Relaxed crystal structures

NaAuSe2 (P21/c), relaxed in PBE:
{"group": "P2_1/c", "cell": {"a": 7.114, "b": 8.617, "c": 6.848, "beta": 104.96}, "sites": [["Na", "4e", 0.2278, 0.1338, 0.011], ["Au", "4e", 0.2868, 0.6323, 0.9939], ["Se", "4e", 0.0913, 0.6712, 0.2527], ["Se", "4e", 0.4832, 0.0723, 0.7154]]}

NaScSe2 (R-3m), relaxed in PBE:
{"group": "R-3m", "cell": {"a": 3.942, "c": 20.879}, "sites": [["Na", "3a", 0, 0, 0], ["Sc", "3b", 0, 0, 0.5], ["Se", "6c", 0, 0, 0.2393]]}

Na2TiS3 (C2/m), relaxed in PBE:
{"group": "C2/m", "cell": {"a": 6.47, "b": 11.245, "c": 6.941, "beta": 108.67}, "sites": [["Ti", "4g", 0, 0.1696, 0], ["Na", "2b", 0, 0.5, 0], ["Na", "2c", 0, 0, 0.5], ["Na", "4h", 0, 0.6549, 0.5], ["S", "4i", 0.1983, 0, 0.2099], ["S", "8j", 0.2586, 0.313, 0.2118]]}

Na3VSe4 (P-421c), relaxed in PBE:
{"group": "P-42_1c", "cell": {"a": 7.36, "c": 7.543}, "sites": [["Na", "4d", 0, 0.5, 0.4232], ["Na", "2a", 0, 0, 0], ["V", "2b", 0, 0, 0.5], ["Se", "8e", 0.2933, 0.3469, 0.1741]]}

NaBiS2 (C2/c), no spin, relaxed in PBE:
{"group": "C2/c", "cell": {"a": 8.123, "b": 8.188, "c": 7.257, "beta": 125.38}, "sites": [["Na", "4e", 0, 0.6234, 0.25], ["Bi", "4e", 0, 0.1444, 0.25], ["S", "8f", 0.2524, 0.3635, 0.2685]]}

NaBiS2 (R-3m), no spin, relaxed in PBE:
{"group": "R-3m", "cell": {"a": 4.071, "c": 20.452}, "sites": [["Na", "3a", 0, 0, 0], ["Bi", "3b", 0, 0, 0.5], ["S", "6c", 0, 0, 0.2458]]}

NaBiSe2 (R-3m), relaxed in PBE:
{"group": "R-3m", "cell": {"a": 4.233, "c": 21.35}, "sites": [["Na", "3a", 0, 0, 0], ["Bi", "3b", 0, 0, 0.5], ["Se", "6c", 0, 0, 0.2463]]}
